Relaxed surfaces of CuAlTe2 (I-42d)

Miller indices refer to the conventional cell with roughly a = 6.0 Å, c = 11.8 Å. A slab's termination, or an adsorbate's site, needn't be the most stable one. Unless it was free, the lattice is the bulk crystal's, which may come from another functional.

A (110) slab (4 Al, 4 Cu and 8 Te atoms), relaxed in RPBE with the first 8 atoms held:
16
Lattice="7.5097 0 0 -2.4497 7.0989 0 0 0 20.8522" pbc="T T F"
Cu 3.755 0 9.336
Te 3.759 2.64 9.309
Al -1.225 3.549 9.336
Te -1.189 6.234 9.363
Cu 0 0 11.516
Te 0.004 2.64 11.543
Al 2.53 3.549 11.516
Te 2.566 6.234 11.489
Te 2.294 6.289 6.949
Te -0.107 2.686 7.088
Al 6.905 0.193 7.839
Cu 2.127 3.882 7.752
Al 3.15 0.193 13.013
Cu 5.882 3.882 13.101
Te 3.648 2.686 13.764
Te -1.461 6.289 13.903

A (110) slab with H added as an adsorbate (4 Al, 4 Cu, 1 H and 8 Te atoms), relaxed in RPBE with the first 8 atoms held:
17
Lattice="7.5097 0 0 -2.4497 7.0989 0 0 0 20.8522" pbc="T T F"
Te 2.294 6.289 5.699
Te -0.107 2.686 5.838
Cu 2.127 3.882 6.502
Al 6.905 0.193 6.589
Cu 3.755 0 8.086
Te 3.759 2.64 8.059
Al -1.225 3.549 8.086
Te -1.189 6.234 8.113
Te 2.526 6.234 10.221
Te -0.009 2.619 10.285
Al 2.578 3.545 10.33
Cu 5.082 7.021 10.346
Cu 5.868 3.801 11.909
Te -1.287 6.249 12.515
Al 1.242 7.065 12.474
Te 3.63 2.693 12.585
H 2.096 6.605 13.738

A (110) slab with H added as an adsorbate (4 Al, 4 Cu, 1 H and 8 Te atoms, net moment 0.6 μB), relaxed in RPBE with the first 8 atoms held:
17
Lattice="7.5097 0 0 -2.4497 7.0989 0 0 0 20.8522" pbc="T T F"
Te 2.294 6.289 5.699
Te -0.107 2.686 5.838
Cu 2.127 3.882 6.502
Al 6.905 0.193 6.589
Cu 3.755 0 8.086
Te 3.759 2.64 8.059
Al -1.225 3.549 8.086
Te -1.189 6.234 8.113
Te 2.464 6.048 10.225
H 2.457 1.279 10.296
Te -0.161 2.606 10.331
Cu 4.957 6.979 10.376
Al 2.525 3.138 10.455
Al 3.092 0.38 11.561
Cu 5.744 3.842 11.908
Te -1.432 6.273 12.626
Te 3.628 2.702 12.837

A (110) slab with H added as an adsorbate (4 Al, 4 Cu, 1 H and 8 Te atoms), relaxed in RPBE with the first 8 atoms held:
17
Lattice="7.5097 0 0 -2.4497 7.0989 0 0 0 20.8522" pbc="T T F"
Te 2.294 6.289 5.699
Te -0.107 2.686 5.838
Cu 2.127 3.882 6.502
Al 6.905 0.193 6.589
Cu 3.755 0 8.086
Te 3.759 2.64 8.059
Al -1.225 3.549 8.086
Te -1.189 6.234 8.113
Te -0.049 2.494 10.265
Al 2.463 3.486 10.288
Te 2.495 6.188 10.27
H 5.124 4.739 10.394
Cu 5.257 6.395 10.551
Cu 5.795 3.979 11.666
Al 3.145 0.174 11.859
Te 3.603 2.669 12.554
Te -1.293 6.185 13.018

A (110) slab with CO added as an adsorbate (4 Al, 1 C, 4 Cu, 1 O and 8 Te atoms), relaxed in RPBE with the first 8 atoms held:
18
Lattice="7.5097 0 0 -2.4497 7.0989 0 0 0 20.8522" pbc="T T F"
Te 2.294 6.289 5.699
Te -0.107 2.686 5.838
Cu 2.127 3.882 6.502
Al 6.905 0.193 6.589
Cu 3.755 0 8.086
Te 3.759 2.64 8.059
Al -1.225 3.549 8.086
Te -1.189 6.234 8.113
Te 2.625 6.26 10.247
Te -0.01 2.654 10.298
Al 2.517 3.579 10.257
Cu 0.332 0.013 10.451
Al 3.084 0.151 11.666
Te 3.598 2.623 12.47
Cu 6.222 3.486 12.485
Te -1.385 6.125 12.736
C -0.613 2.775 14.077
O -0.261 2.435 15.116

A (110) slab with CO added as an adsorbate (4 Al, 1 C, 4 Cu, 1 O and 8 Te atoms), relaxed in RPBE with the first 8 atoms held:
18
Lattice="7.5097 0 0 -2.4497 7.0989 0 0 0 20.8522" pbc="T T F"
Te 2.294 6.289 5.699
Te -0.107 2.686 5.838
Cu 2.127 3.882 6.502
Al 6.905 0.193 6.589
Cu 3.755 0 8.086
Te 3.759 2.64 8.059
Al -1.225 3.549 8.086
Te -1.189 6.234 8.113
Te 2.58 6.241 10.232
Te -0.01 2.612 10.285
Al 2.518 3.546 10.271
Cu -2.352 7.021 10.381
Cu 5.953 3.914 11.879
Al 3.396 0.142 12.066
Te 3.69 2.752 12.529
Te -1.377 6.31 12.718
C 1.872 6.605 13.846
O 2.246 6.224 14.857

A (110) slab (4 Al, 4 Cu and 8 Te atoms), relaxed in RPBE with the first 8 atoms held:
16
Lattice="7.5097 0 0 -2.4497 7.0989 0 0 0 20.8522" pbc="T T F"
Te 2.294 6.289 5.699
Te -0.107 2.686 5.838
Cu 2.127 3.882 6.502
Al 6.905 0.193 6.589
Cu 3.755 0 8.086
Te 3.759 2.64 8.059
Al -1.225 3.549 8.086
Te -1.189 6.234 8.113
Te 2.628 6.27 10.246
Te 0.003 2.638 10.281
Al 2.523 3.592 10.264
Cu -2.091 7.087 10.489
Al 3.084 0.166 11.66
Cu 5.858 3.804 11.886
Te 3.596 2.643 12.49
Te -1.373 6.166 12.813
